Relaxed structures: Pnma CsPbBr3(010) on Fm-3m NiO(100)

1 cell of CsPbBr3(010) on 4 of NiO(100), with [100] along [001]; the film is strained by +4.5% and −1.6% in the plane and −0.9% along its normal. The learned potential PET-MAD placed the film on the substrate, for up to three pairs of terminations. DFT then relaxed up to 6 Å on each side of the interface, with the rest of the substrate held and the rest of the film rigid, and the same atoms of each slab alone.

The interface (24 Br, 8 Cs, 72 Ni, 72 O and 8 Pb atoms), relaxed in r2SCAN+rVV10:
184
Lattice="5.8727 5.8625 0 -5.8727 5.8625 0 0 0 53.76" pbc="T T F"
Ni -0.003 2.907 6.818
O -1.471 4.373 6.803
O 1.465 4.373 6.803
Ni -2.939 5.839 6.815
Ni -0.003 5.839 6.815
Ni 2.934 5.839 6.815
O -4.407 7.304 6.803
O -1.471 7.304 6.803
O 1.466 7.304 6.803
O 4.402 7.304 6.803
Ni -2.939 8.77 6.818
Ni -0.003 8.77 6.818
Ni 2.934 8.77 6.818
O -1.471 10.235 6.803
O 1.465 10.235 6.803
Ni -0.003 11.701 6.815
O -0.003 2.906 8.935
Ni -1.471 4.372 8.914
Ni 1.466 4.372 8.914
O -2.939 5.838 8.932
O -0.002 5.838 8.932
O 2.934 5.838 8.932
Ni -4.407 7.304 8.914
Ni -1.471 7.304 8.914
Ni 1.465 7.304 8.914
Ni 4.402 7.304 8.914
O -2.939 8.769 8.935
O -0.003 8.769 8.935
O 2.933 8.769 8.935
Ni -1.471 10.235 8.914
Ni 1.466 10.235 8.914
O -0.002 11.7 8.932
Ni -0.001 2.906 11.017
O -1.469 4.372 11.035
O 1.467 4.372 11.035
Ni -2.938 5.838 11.016
Ni -0.001 5.838 11.016
Ni 2.935 5.838 11.016
O -4.405 7.303 11.035
O -1.469 7.303 11.035
O 1.467 7.303 11.035
O 4.404 7.303 11.035
Ni -2.937 8.769 11.017
Ni -0.001 8.769 11.017
Ni 2.935 8.769 11.017
O -1.469 10.234 11.035
O 1.467 10.234 11.035
Ni -0.001 11.7 11.016
O 0 2.906 13.127
Ni -1.468 4.371 13.127
Ni 1.468 4.371 13.127
O -2.936 5.837 13.127
O 0 5.837 13.127
O 2.936 5.837 13.127
Ni -4.404 7.303 13.127
Ni -1.468 7.303 13.127
Ni 1.468 7.303 13.127
Ni 4.404 7.303 13.127
O -2.936 8.768 13.127
O 0 8.768 13.127
O 2.936 8.768 13.127
Ni -1.468 10.234 13.127
Ni 1.468 10.234 13.127
O 0 11.699 13.127
Ni 0 2.911 15.201
O -1.468 4.376 15.201
O 1.468 4.376 15.201
Ni -2.936 5.842 15.201
Ni 0 5.842 15.201
Ni 2.936 5.842 15.201
O -4.404 7.308 15.201
O -1.468 7.308 15.201
O 1.468 7.308 15.201
O 4.404 7.308 15.201
Ni -2.936 8.773 15.201
Ni 0 8.773 15.201
Ni 2.936 8.773 15.201
O -1.468 10.239 15.201
O 1.468 10.239 15.201
Ni 0 11.704 15.201
O 0 2.916 17.276
Ni -1.468 4.381 17.276
Ni 1.468 4.381 17.276
O -2.936 5.847 17.276
O 0 5.847 17.276
O 2.936 5.847 17.276
Ni -4.404 7.313 17.276
Ni -1.468 7.313 17.276
Ni 1.468 7.313 17.276
Ni 4.404 7.313 17.276
O -2.936 8.778 17.276
O 0 8.778 17.276
O 2.936 8.778 17.276
Ni -1.468 10.244 17.276
Ni 1.468 10.244 17.276
O 0 11.71 17.276
Ni 0.002 5.849 19.346
Ni 0.001 11.712 19.347
Ni 0.001 2.919 19.365
O -1.468 4.383 19.355
O 1.471 4.383 19.356
Ni -2.935 5.849 19.366
Ni 2.938 5.85 19.365
O -4.403 7.316 19.356
O -1.467 7.316 19.355
O 1.47 7.316 19.356
O 4.405 7.316 19.357
Ni -2.935 8.781 19.357
Ni 0.001 8.781 19.366
Ni 2.938 8.781 19.357
O -1.468 10.246 19.355
O 1.471 10.246 19.354
Ni -1.47 4.387 21.446
Ni 1.474 4.386 21.448
O 0.004 5.847 21.398
Ni -4.397 7.324 21.445
Ni -1.47 7.325 21.444
Ni 1.474 7.326 21.445
Ni 4.403 7.325 21.447
O -2.936 8.786 21.444
O 2.94 8.783 21.444
Ni -1.468 10.247 21.446
Ni 1.474 10.249 21.444
O 0.001 11.712 21.398
O 0.003 2.923 21.45
O -2.933 5.855 21.452
O 2.939 5.854 21.451
O 0.002 8.786 21.452
Ni 0.003 0.017 23.393
Ni 0.001 5.882 23.393
O -1.458 1.465 23.491
O 1.46 1.469 23.483
Ni -2.935 2.94 23.496
Ni 2.941 2.936 23.497
O -4.409 4.405 23.482
O -1.454 4.4 23.491
O 1.467 4.406 23.5
O 4.408 4.41 23.491
O -1.46 7.325 23.474
O 1.472 7.32 23.482
Ni 0.005 2.935 23.56
Ni -2.934 5.863 23.581
Ni 2.941 5.866 23.562
Ni 0.003 8.794 23.58
Pb 0.023 5.784 26.093
Pb 0.002 11.668 26.093
Br -2.932 5.86 26.296
Br 0.023 8.748 26.296
Br 0.067 2.887 26.519
Br 2.942 5.895 26.511
Cs -2.827 3.016 28.937
Cs -2.801 8.847 28.929
Br -0.264 5.996 28.987
Br 0.183 11.403 28.986
Br 0.519 2.786 31.528
Br 2.845 6.326 31.54
Pb -0.09 5.724 31.941
Pb -0.091 11.583 31.94
Br -3.02 5.114 32.339
Br -0.708 8.664 32.345
Br 0.341 5.303 34.854
Br 5.395 6.173 34.854
Cs -3.301 8.184 34.852
Cs 2.38 8.374 34.853
Br -3.018 5.116 37.368
Br -0.702 8.662 37.357
Pb -0.087 5.724 37.769
Pb -0.087 11.583 37.768
Br 0.52 2.786 38.175
Br 2.848 6.325 38.169
Cs -2.559 3.071 40.68
Cs 3.117 3.263 40.68
Br -0.521 6.141 40.682
Br 0.303 11.132 40.682
Br 0.467 2.824 43.197
Br 2.873 6.279 43.208
Pb -0.068 5.742 43.699
Pb -0.082 11.621 43.694
Br -3.002 5.238 44.011
Br -0.58 8.688 44.024
Cs 2.512 2.566 46.226
Cs 2.609 8.325 46.231
Br 0.285 5.474 46.585
Br 5.529 6.123 46.581

The strained slab of Pnma CsPbBr3(010) alone (24 Br, 8 Cs and 8 Pb atoms), relaxed in r2SCAN+rVV10:
40
Lattice="5.8727 5.8625 0 -5.8727 5.8625 0 0 0 34.56" pbc="T T F"
Br -2.974 5.268 6.992
Br -0.563 8.701 6.966
Pb -0.086 5.815 7.171
Pb -0.026 11.625 7.179
Br 2.891 6.094 7.738
Br 0.276 2.831 7.755
Cs -2.658 3.033 9.986
Cs 3.089 3.161 9.979
Br -0.487 6.131 9.971
Br 0.308 11.164 9.973
Br 0.513 2.772 12.537
Br 2.839 6.312 12.549
Pb -0.097 5.711 12.95
Pb -0.097 11.569 12.949
Br -3.027 5.1 13.348
Br -0.714 8.65 13.354
Br 0.334 5.288 15.864
Br 5.388 6.159 15.864
Cs -3.307 8.17 15.861
Cs 2.373 8.361 15.862
Br -3.024 5.102 18.377
Br -0.709 8.648 18.367
Pb -0.094 5.71 18.778
Pb -0.094 11.569 18.777
Br 0.513 2.772 19.184
Br 2.842 6.311 19.178
Cs -2.566 3.057 21.69
Cs 3.111 3.249 21.689
Br -0.528 6.127 21.692
Br 0.296 11.118 21.691
Br 0.461 2.809 24.206
Br 2.866 6.265 24.217
Pb -0.075 5.728 24.709
Pb -0.089 11.607 24.703
Br -3.008 5.224 25.02
Br -0.587 8.674 25.034
Cs 2.505 2.552 27.235
Cs 2.602 8.311 27.24
Br 0.278 5.46 27.594
Br 5.522 6.109 27.591

The interface (24 Br, 8 Cs, 72 Ni, 72 O and 8 Pb atoms), relaxed in r2SCAN+rVV10:
184
Lattice="5.8727 5.8625 0 -5.8727 5.8625 0 0 0 53.76" pbc="T T F"
Ni -0.003 2.907 6.723
O -1.471 4.373 6.708
O 1.465 4.373 6.708
Ni -2.939 5.839 6.72
Ni -0.003 5.839 6.72
Ni 2.934 5.839 6.72
O -4.407 7.304 6.708
O -1.471 7.304 6.708
O 1.466 7.304 6.708
O 4.402 7.304 6.708
Ni -2.939 8.77 6.723
Ni -0.003 8.77 6.723
Ni 2.934 8.77 6.723
O -1.471 10.235 6.708
O 1.465 10.235 6.708
Ni -0.003 11.701 6.72
O -0.003 2.906 8.84
Ni -1.471 4.372 8.819
Ni 1.466 4.372 8.819
O -2.939 5.838 8.837
O -0.002 5.838 8.837
O 2.934 5.838 8.837
Ni -4.407 7.304 8.819
Ni -1.471 7.304 8.819
Ni 1.465 7.304 8.819
Ni 4.402 7.304 8.819
O -2.939 8.769 8.84
O -0.003 8.769 8.84
O 2.933 8.769 8.84
Ni -1.471 10.235 8.819
Ni 1.466 10.235 8.819
O -0.002 11.7 8.837
Ni -0.001 2.906 10.922
O -1.469 4.372 10.94
O 1.467 4.372 10.94
Ni -2.938 5.838 10.921
Ni -0.001 5.838 10.921
Ni 2.935 5.838 10.921
O -4.405 7.303 10.94
O -1.469 7.303 10.94
O 1.467 7.303 10.94
O 4.404 7.303 10.94
Ni -2.937 8.769 10.922
Ni -0.001 8.769 10.922
Ni 2.935 8.769 10.922
O -1.469 10.234 10.94
O 1.467 10.234 10.94
Ni -0.001 11.7 10.921
O 0 2.906 13.031
Ni -1.468 4.371 13.031
Ni 1.468 4.371 13.031
O -2.936 5.837 13.031
O 0 5.837 13.031
O 2.936 5.837 13.031
Ni -4.404 7.303 13.031
Ni -1.468 7.303 13.031
Ni 1.468 7.303 13.031
Ni 4.404 7.303 13.031
O -2.936 8.768 13.031
O 0 8.768 13.031
O 2.936 8.768 13.031
Ni -1.468 10.234 13.031
Ni 1.468 10.234 13.031
O 0 11.699 13.031
Ni 0 2.911 15.106
O -1.468 4.376 15.106
O 1.468 4.376 15.106
Ni -2.936 5.842 15.106
Ni 0 5.842 15.106
Ni 2.936 5.842 15.106
O -4.404 7.308 15.106
O -1.468 7.308 15.106
O 1.468 7.308 15.106
O 4.404 7.308 15.106
Ni -2.936 8.773 15.106
Ni 0 8.773 15.106
Ni 2.936 8.773 15.106
O -1.468 10.239 15.106
O 1.468 10.239 15.106
Ni 0 11.704 15.106
O 0 2.916 17.18
Ni -1.468 4.381 17.18
Ni 1.468 4.381 17.18
O -2.936 5.847 17.18
O 0 5.847 17.18
O 2.936 5.847 17.18
Ni -4.404 7.313 17.18
Ni -1.468 7.313 17.18
Ni 1.468 7.313 17.18
Ni 4.404 7.313 17.18
O -2.936 8.778 17.18
O 0 8.778 17.18
O 2.936 8.778 17.18
Ni -1.468 10.244 17.18
Ni 1.468 10.244 17.18
O 0 11.71 17.18
Ni 0 2.919 19.259
O -1.469 4.385 19.264
O 1.47 4.385 19.263
Ni -2.936 5.847 19.273
Ni 0.001 5.848 19.264
Ni 2.936 5.848 19.273
O -4.402 7.313 19.26
O -1.469 7.312 19.261
O 1.471 7.313 19.263
O 4.403 7.312 19.261
Ni -2.936 8.781 19.263
Ni 0.002 8.78 19.259
Ni 2.936 8.781 19.265
O -1.469 10.248 19.261
O 1.47 10.247 19.263
Ni 0.001 11.71 19.262
O -0.002 2.921 21.314
O 0.002 5.846 21.343
Ni -4.4 7.313 21.348
Ni -1.474 7.311 21.348
Ni 4.399 7.31 21.348
O -2.937 8.782 21.339
O 0.005 8.778 21.314
O 2.935 8.782 21.343
O 0.002 11.709 21.338
Ni -4.399 4.392 21.363
Ni -1.475 4.393 21.361
Ni 1.474 4.391 21.362
O -2.937 5.848 21.377
O 2.934 5.849 21.377
Ni 1.475 7.31 21.358
Ni -1.472 10.253 21.352
Ni -0.01 2.933 23.334
Ni -0.003 8.789 23.334
Ni -0.003 0.011 23.387
O -1.457 1.478 23.392
O 1.448 1.485 23.389
Ni -2.933 2.931 23.391
O -1.459 4.388 23.422
O 1.452 4.381 23.427
Ni -0.002 5.873 23.39
O -1.455 7.339 23.392
O 1.459 7.336 23.418
Ni -2.933 8.792 23.388
O -1.448 10.239 23.394
O 1.453 10.243 23.427
Ni -2.943 5.874 23.511
Ni 2.946 5.856 23.511
Br 3.204 5.716 26.234
Br -3.096 6.155 26.233
Cs 0.416 3.259 26.622
Cs 0.292 9.232 26.625
Br -2.375 3.042 28.929
Br 0.083 6.45 28.953
Pb -2.841 5.969 29.203
Pb 3.016 5.986 29.204
Br 2.566 3.043 29.692
Br 0.082 11.386 29.684
Cs -0.153 2.619 32.147
Br -2.385 5.6 32.149
Br 2.67 6.47 32.149
Cs -0.346 8.672 32.147
Br 2.445 3.097 34.652
Br 0.13 11.275 34.663
Pb -2.813 6.021 35.063
Pb 3.06 6.018 35.063
Br -2.205 3.083 35.469
Br 0.123 6.622 35.463
Cs 0.392 3.56 37.974
Br 3.45 5.567 37.977
Br -3.247 6.438 37.977
Cs 0.588 9.23 37.975
Br -2.206 3.083 40.478
Br 0.12 6.623 40.49
Pb -2.816 6.022 40.891
Pb 3.057 6.018 40.89
Br 2.44 3.099 41.295
Br 0.127 11.273 41.289
Cs -0.134 2.727 43.864
Br -2.435 5.612 43.864
Br 2.657 6.419 43.864
Cs -0.243 8.702 43.863
Br 2.684 3.039 46.082
Br 0.066 11.511 46.099
Pb -2.859 5.944 46.661
Pb 2.969 5.992 46.663
Br 0.06 6.453 46.846
Br -2.394 3.033 46.851

The strained slab of Pnma CsPbBr3(010) alone (24 Br, 8 Cs and 8 Pb atoms), relaxed in r2SCAN+rVV10:
40
Lattice="5.8727 5.8625 0 -5.8727 5.8625 0 0 0 34.56" pbc="T T F"
Br 3.296 5.621 6.988
Br -3.224 6.267 6.988
Cs 0.459 3.289 7.408
Cs 0.316 9.3 7.407
Br -2.372 3.068 9.545
Br 0.094 6.47 9.553
Pb -2.84 6.012 9.886
Pb 3.041 6.004 9.884
Br 2.55 3.07 10.382
Br 0.092 11.387 10.376
Cs -0.147 2.635 12.878
Br -2.378 5.616 12.88
Br 2.676 6.486 12.88
Cs -0.339 8.688 12.878
Br 2.451 3.113 15.383
Br 0.136 11.291 15.394
Pb -2.806 6.037 15.794
Pb 3.066 6.034 15.794
Br -2.199 3.099 16.2
Br 0.129 6.638 16.195
Cs 0.398 3.576 18.705
Br 3.456 5.582 18.708
Br -3.241 6.454 18.708
Cs 0.594 9.246 18.706
Br -2.2 3.099 21.209
Br 0.126 6.639 21.221
Pb -2.809 6.037 21.622
Pb 3.063 6.034 21.621
Br 2.446 3.115 22.026
Br 0.133 11.289 22.02
Cs -0.128 2.743 24.595
Br -2.429 5.628 24.596
Br 2.663 6.434 24.595
Cs -0.237 8.717 24.594
Br 2.69 3.055 26.813
Br 0.072 11.527 26.83
Pb -2.853 5.96 27.392
Pb 2.975 6.008 27.394
Br -2.388 3.048 27.582
Br 0.066 6.469 27.577
